Relaxed structures from a DFT study of RuO4 adsorbed on bare monoclinic HfO2(-111)

They can include metastable forms and reference structures, such as a clean host or a free molecule. Learned potentials proposed many of the starting structures, and made any amorphous part.

A slab (Hf36O76Ru), relaxed in r2SCAN+rVV10 with the first 36 atoms held:
113
Lattice="11.8704 0 0 -4.9449 11.0328 0 0 0 26" pbc="T T F"
O 7.925 3.174 5
O 2.319 6.852 5
O -3.286 10.529 5
O 10.59 0.415 5.448
O 4.985 4.093 5.448
O -0.62 7.771 5.448
O 4.385 0.5 5.553
O -1.22 4.177 5.553
O 5.045 7.855 5.553
O 8.164 0.628 5.949
Hf 9.442 2.306 5.904
O 2.559 4.306 5.949
Hf 3.837 5.984 5.904
O -3.046 7.983 5.949
Hf -1.768 9.662 5.904
O 1.771 1.988 6.135
O 8.036 5.665 6.135
O 2.431 9.343 6.135
Hf 3.791 2.556 6.16
Hf -1.815 6.234 6.16
Hf 4.451 9.911 6.16
Hf 6.25 0.095 6.445
Hf 0.579 0.316 6.425
Hf 0.645 3.773 6.445
Hf 6.844 3.994 6.425
Hf 6.91 7.45 6.445
Hf 1.239 7.671 6.425
O 5.826 2.099 6.943
O 0.221 5.776 6.943
O 6.486 9.454 6.943
O -0.571 2.208 7.154
O 5.695 5.886 7.154
O 0.089 9.564 7.154
O 8.513 3.061 7.492
O 2.908 6.738 7.492
O -2.697 10.416 7.492
O 3.736 2.886 8.13
O -1.871 6.573 8.136
O 4.393 10.241 8.126
O 6.631 0.181 8.495
O 1.032 3.855 8.497
O 7.301 7.532 8.5
O 0.227 0.26 8.733
O 6.494 3.942 8.731
O 0.885 7.619 8.735
Hf 5.485 2.023 9.032
Hf -0.122 5.703 9.035
Hf 6.15 9.376 9.033
O 4.212 0.43 9.212
O -1.387 4.105 9.2
O 4.879 7.784 9.213
Hf -0.286 2.236 9.272
Hf 5.981 5.915 9.274
Hf 0.372 9.597 9.285
Hf 8.541 3.541 9.496
Hf 2.934 7.212 9.492
Hf -2.673 10.883 9.509
O 9.638 1.675 9.56
O 4.032 5.345 9.558
O -1.565 9.024 9.587
Hf 8.371 0.084 9.729
Hf 2.766 3.753 9.736
Hf -2.832 7.429 9.765
O 1.766 1.83 10.044
O 2.424 9.191 10.041
O 8.031 5.519 10.055
O 7.218 1.919 10.275
O 1.618 5.596 10.275
O -3.99 9.27 10.28
O 4.526 2.897 10.644
O 5.169 10.269 10.617
O -1.087 6.548 10.652
O -0.266 2.688 11.286
O 5.98 6.327 11.288
O 0.404 10.081 11.292
O 8.823 3.557 11.606
O 3.221 7.241 11.613
O -2.402 10.924 11.656
O 8.035 0.004 11.823
O 2.423 3.675 11.821
O -3.166 7.355 11.87
Hf 1.412 1.774 12.343
Hf 7.62 2.01 12.325
Hf 2.007 5.672 12.326
Hf 2.077 9.123 12.322
Hf 7.674 5.457 12.35
Hf -3.639 9.362 12.36
Hf 4.466 3.244 12.611
O 0.894 7.451 12.643
Hf 5.102 10.566 12.591
O 0.193 0.104 12.651
O 6.495 3.792 12.671
Hf -1.115 6.836 12.653
O 6.288 8.806 12.652
O 5.708 1.49 12.836
O 0.101 5.118 12.826
Hf -1.194 3.435 12.88
Hf 5.067 7.144 12.859
Hf -0.498 10.886 12.902
O -1.645 8.954 13.135
O 9.467 1.604 13.23
O 3.863 5.268 13.226
O 3.279 1.716 13.316
O -2.34 5.297 13.322
O 3.918 9.034 13.331
O 0.335 2.583 13.778
O 6.604 6.316 13.773
O 1.042 9.973 13.764
O -3.639 9.017 14.643
O -1.176 7.425 15.008
O -1.175 10.357 15.168
Ru -2.043 8.885 15.308
O -2.345 8.778 16.961

A slab (Hf36O76Ru), relaxed in r2SCAN+rVV10 with the first 36 atoms held:
113
Lattice="11.8704 0 0 -4.9449 11.0328 0 0 0 26" pbc="T T F"
O 7.925 3.174 5
O 2.319 6.852 5
O -3.286 10.529 5
O 10.59 0.415 5.448
O 4.985 4.093 5.448
O -0.62 7.771 5.448
O 4.385 0.5 5.553
O -1.22 4.177 5.553
O 5.045 7.855 5.553
O 8.164 0.628 5.949
Hf 9.442 2.306 5.904
O 2.559 4.306 5.949
Hf 3.837 5.984 5.904
O -3.046 7.983 5.949
Hf -1.768 9.662 5.904
O 1.771 1.988 6.135
O 8.036 5.665 6.135
O 2.431 9.343 6.135
Hf 3.791 2.556 6.16
Hf -1.815 6.234 6.16
Hf 4.451 9.911 6.16
Hf 6.25 0.095 6.445
Hf 0.579 0.316 6.425
Hf 0.645 3.773 6.445
Hf 6.844 3.994 6.425
Hf 6.91 7.45 6.445
Hf 1.239 7.671 6.425
O 5.826 2.099 6.943
O 0.221 5.776 6.943
O 6.486 9.454 6.943
O -0.571 2.208 7.154
O 5.695 5.886 7.154
O 0.089 9.564 7.154
O 8.513 3.061 7.492
O 2.908 6.738 7.492
O -2.697 10.416 7.492
O 3.732 2.882 8.134
O -1.87 6.566 8.131
O 4.39 10.229 8.127
O 6.63 0.182 8.493
O 1.032 3.852 8.501
O 7.294 7.53 8.502
O 0.229 0.261 8.731
O 6.494 3.944 8.732
O 0.887 7.615 8.732
Hf 5.48 2.022 9.033
Hf -0.12 5.702 9.032
Hf 6.156 9.377 9.04
O 4.21 0.431 9.219
O -1.382 4.105 9.215
Hf -0.283 2.233 9.276
Hf 5.969 5.915 9.299
O 4.885 7.781 9.251
Hf 0.378 9.595 9.268
O 9.634 1.679 9.544
Hf 8.541 3.528 9.478
O 4.021 5.341 9.545
Hf 2.932 7.206 9.498
Hf -2.68 10.877 9.516
O -1.56 9.026 9.567
Hf 8.369 0.085 9.729
Hf 2.765 3.746 9.748
Hf -2.836 7.453 9.743
O 8.041 5.514 10.043
O 2.426 9.186 10.041
O 1.764 1.824 10.057
O 7.22 1.928 10.273
O 1.616 5.592 10.285
O -3.986 9.269 10.289
O 4.531 2.907 10.648
O -1.083 6.569 10.637
O 5.184 10.306 10.607
O -0.278 2.651 11.301
O 5.96 6.235 11.331
O 0.406 10.085 11.268
O 8.816 3.571 11.604
O 3.236 7.226 11.629
O -2.432 10.894 11.656
O 8.028 0.013 11.811
O 2.422 3.659 11.836
O -3.179 7.336 11.826
Hf 7.735 5.4 12.246
Hf 7.605 2.004 12.333
Hf 2.003 5.656 12.337
Hf 2.05 9.144 12.337
Hf 1.404 1.741 12.364
Hf -3.616 9.308 12.423
Hf 4.471 3.215 12.621
Hf -1.126 6.891 12.607
O 0.896 7.45 12.627
O 6.254 8.764 12.572
Hf 5.109 10.566 12.579
O 6.508 3.794 12.727
O 0.21 0.056 12.752
O 5.693 1.471 12.803
O 0.099 5.129 12.828
Hf -1.183 3.446 12.888
Hf 4.993 7.161 12.889
Hf -0.536 10.816 12.856
O -1.629 8.922 13.139
O 9.464 1.611 13.22
O 3.87 5.254 13.243
O 3.273 1.674 13.321
O -2.328 5.338 13.312
O 3.894 9.07 13.29
O 6.749 6.356 13.744
O 0.336 2.591 13.786
O 0.991 9.97 13.765
O 8.028 8.447 14.557
O 5.207 7.533 15.111
Ru 6.925 7.48 15.495
O 7.64 6.09 16.115
O 6.8 8.46 16.872

A slab (Hf36O76Ru), relaxed in r2SCAN+rVV10 with the first 36 atoms held:
113
Lattice="11.8704 0 0 -4.9449 11.0328 0 0 0 26" pbc="T T F"
O 7.925 3.174 5
O 2.319 6.852 5
O -3.286 10.529 5
O 10.59 0.415 5.448
O 4.985 4.093 5.448
O -0.62 7.771 5.448
O 4.385 0.5 5.553
O -1.22 4.177 5.553
O 5.045 7.855 5.553
O 8.164 0.628 5.949
Hf 9.442 2.306 5.904
O 2.559 4.306 5.949
Hf 3.837 5.984 5.904
O -3.046 7.983 5.949
Hf -1.768 9.662 5.904
O 1.771 1.988 6.135
O 8.036 5.665 6.135
O 2.431 9.343 6.135
Hf 3.791 2.556 6.16
Hf -1.815 6.234 6.16
Hf 4.451 9.911 6.16
Hf 6.25 0.095 6.445
Hf 0.579 0.316 6.425
Hf 0.645 3.773 6.445
Hf 6.844 3.994 6.425
Hf 6.91 7.45 6.445
Hf 1.239 7.671 6.425
O 5.826 2.099 6.943
O 0.221 5.776 6.943
O 6.486 9.454 6.943
O -0.571 2.208 7.154
O 5.695 5.886 7.154
O 0.089 9.564 7.154
O 8.513 3.061 7.492
O 2.908 6.738 7.492
O -2.697 10.416 7.492
O 3.737 2.901 8.131
O -1.87 6.571 8.128
O 4.397 10.245 8.131
O 6.639 0.178 8.497
O 1.032 3.858 8.498
O 7.296 7.536 8.495
O 0.228 0.265 8.735
O 6.492 3.941 8.734
O 0.888 7.619 8.733
Hf 5.485 2.026 9.03
Hf -0.116 5.705 9.046
Hf 6.145 9.374 9.031
O 4.215 0.433 9.187
O -1.389 4.106 9.202
O 4.87 7.785 9.199
Hf -0.289 2.243 9.277
Hf 5.982 5.92 9.269
Hf 0.375 9.594 9.273
Hf 8.542 3.535 9.499
Hf 2.928 7.204 9.509
Hf -2.669 10.896 9.489
O 9.64 1.665 9.568
O 4.045 5.349 9.58
O -1.567 9.035 9.576
Hf 8.373 0.074 9.739
Hf 2.763 3.77 9.745
Hf -2.829 7.431 9.742
O 1.766 1.847 10.041
O 8.03 5.513 10.045
O 2.425 9.185 10.051
O 7.221 1.915 10.278
O 1.617 5.594 10.29
O -3.988 9.276 10.273
O 4.512 2.88 10.642
O -1.097 6.575 10.633
O 5.179 10.237 10.646
O -0.271 2.687 11.293
O 6.022 6.427 11.27
O 0.407 10.091 11.277
O 8.843 3.554 11.616
O 3.214 7.232 11.644
O -2.389 10.946 11.606
O 8.038 -0.001 11.831
O 2.424 3.683 11.842
O -3.176 7.367 11.839
Hf 1.443 1.769 12.303
Hf 7.616 1.997 12.329
Hf 7.67 5.46 12.331
Hf 2.074 9.132 12.336
Hf -3.609 9.376 12.319
Hf 2.021 5.67 12.396
O 0.218 0.123 12.627
Hf 4.481 3.221 12.607
O 6.497 3.786 12.609
Hf -1.172 6.927 12.635
O 0.865 7.465 12.583
Hf 5.125 10.577 12.615
O 0.039 5.14 12.766
O 6.362 8.839 12.848
O 5.715 1.471 12.859
Hf -1.205 3.456 12.886
Hf 5.089 7.152 12.862
Hf -0.525 10.829 12.869
O 9.473 1.593 13.242
O 3.967 5.252 13.157
O -1.749 9.002 13.203
O 3.28 1.678 13.318
O -2.363 5.343 13.309
O 3.93 9.038 13.322
O 0.36 2.568 13.76
O 6.606 6.281 13.767
O 0.984 9.935 13.77
O 1.77 5.54 14.729
O -0.652 6.944 14.905
O -0.668 4.202 15.302
Ru 0.237 5.618 15.516
O 0.504 5.828 17.154

A slab (Hf36O76Ru), relaxed in r2SCAN+rVV10 with the first 36 atoms held:
113
Lattice="11.8704 0 0 -4.9449 11.0328 0 0 0 26" pbc="T T F"
O 7.925 3.174 5
O 2.319 6.852 5
O -3.286 10.529 5
O 10.59 0.415 5.448
O 4.985 4.093 5.448
O -0.62 7.771 5.448
O 4.385 0.5 5.553
O -1.22 4.177 5.553
O 5.045 7.855 5.553
O 8.164 0.628 5.949
Hf 9.442 2.306 5.904
O 2.559 4.306 5.949
Hf 3.837 5.984 5.904
O -3.046 7.983 5.949
Hf -1.768 9.662 5.904
O 1.771 1.988 6.135
O 8.036 5.665 6.135
O 2.431 9.343 6.135
Hf 3.791 2.556 6.16
Hf -1.815 6.234 6.16
Hf 4.451 9.911 6.16
Hf 6.25 0.095 6.445
Hf 0.579 0.316 6.425
Hf 0.645 3.773 6.445
Hf 6.844 3.994 6.425
Hf 6.91 7.45 6.445
Hf 1.239 7.671 6.425
O 5.826 2.099 6.943
O 0.221 5.776 6.943
O 6.486 9.454 6.943
O -0.571 2.208 7.154
O 5.695 5.886 7.154
O 0.089 9.564 7.154
O 8.513 3.061 7.492
O 2.908 6.738 7.492
O -2.697 10.416 7.492
O 3.735 2.893 8.128
O -1.868 6.567 8.131
O 4.397 10.256 8.131
O 6.638 0.18 8.498
O 1.031 3.858 8.496
O 7.299 7.533 8.497
O 0.227 0.263 8.734
O 6.493 3.941 8.734
O 0.888 7.62 8.735
Hf 5.489 2.028 9.046
Hf -0.12 5.697 9.032
Hf 6.145 9.381 9.03
O 4.217 0.428 9.203
O -1.395 4.108 9.2
O 4.875 7.788 9.187
Hf -0.283 2.243 9.269
Hf 5.98 5.917 9.273
Hf 0.371 9.598 9.277
Hf 8.533 3.526 9.509
Hf 2.936 7.218 9.489
Hf -2.668 10.89 9.499
O 9.65 1.671 9.579
O 4.038 5.357 9.576
O -1.57 9.02 9.567
Hf 8.369 0.092 9.745
Hf 2.777 3.753 9.742
Hf -2.837 7.429 9.74
O 1.765 1.835 10.045
O 2.426 9.201 10.041
O 8.03 5.507 10.051
O 7.222 1.916 10.29
O 1.618 5.598 10.274
O -3.99 9.27 10.278
O 4.508 2.898 10.633
O -1.086 6.56 10.646
O 5.172 10.235 10.642
O -0.243 2.747 11.27
O 6.012 6.413 11.277
O 0.388 10.041 11.293
O 8.819 3.554 11.644
O 3.216 7.268 11.607
O -2.367 10.909 11.616
O 8.029 0.005 11.842
O 2.429 3.689 11.84
O -3.172 7.354 11.831
Hf 1.405 1.782 12.333
Hf 7.68 5.454 12.337
Hf 1.997 5.698 12.319
Hf 2.104 9.124 12.303
Hf -3.594 9.352 12.329
Hf 7.626 1.992 12.397
O 0.232 0.108 12.61
Hf 4.433 3.248 12.636
O 6.47 3.787 12.582
Hf -1.14 6.899 12.616
O 0.879 7.478 12.629
Hf 5.141 10.576 12.607
O 5.645 1.462 12.765
O 0.096 5.16 12.846
Hf -1.177 3.473 12.863
Hf 5.081 7.151 12.87
O 6.376 8.825 12.858
Hf -0.545 10.81 12.886
O 9.572 1.573 13.158
O 3.856 5.323 13.204
O -1.737 8.948 13.242
O 3.243 1.664 13.311
O -2.335 5.359 13.322
O 3.941 9.033 13.318
O 0.341 2.603 13.768
O 6.59 6.257 13.771
O 1.022 9.924 13.76
O 7.379 1.869 14.728
O 4.951 3.263 14.905
O 4.95 0.521 15.304
Ru 5.846 1.942 15.518
O 6.114 2.153 17.155
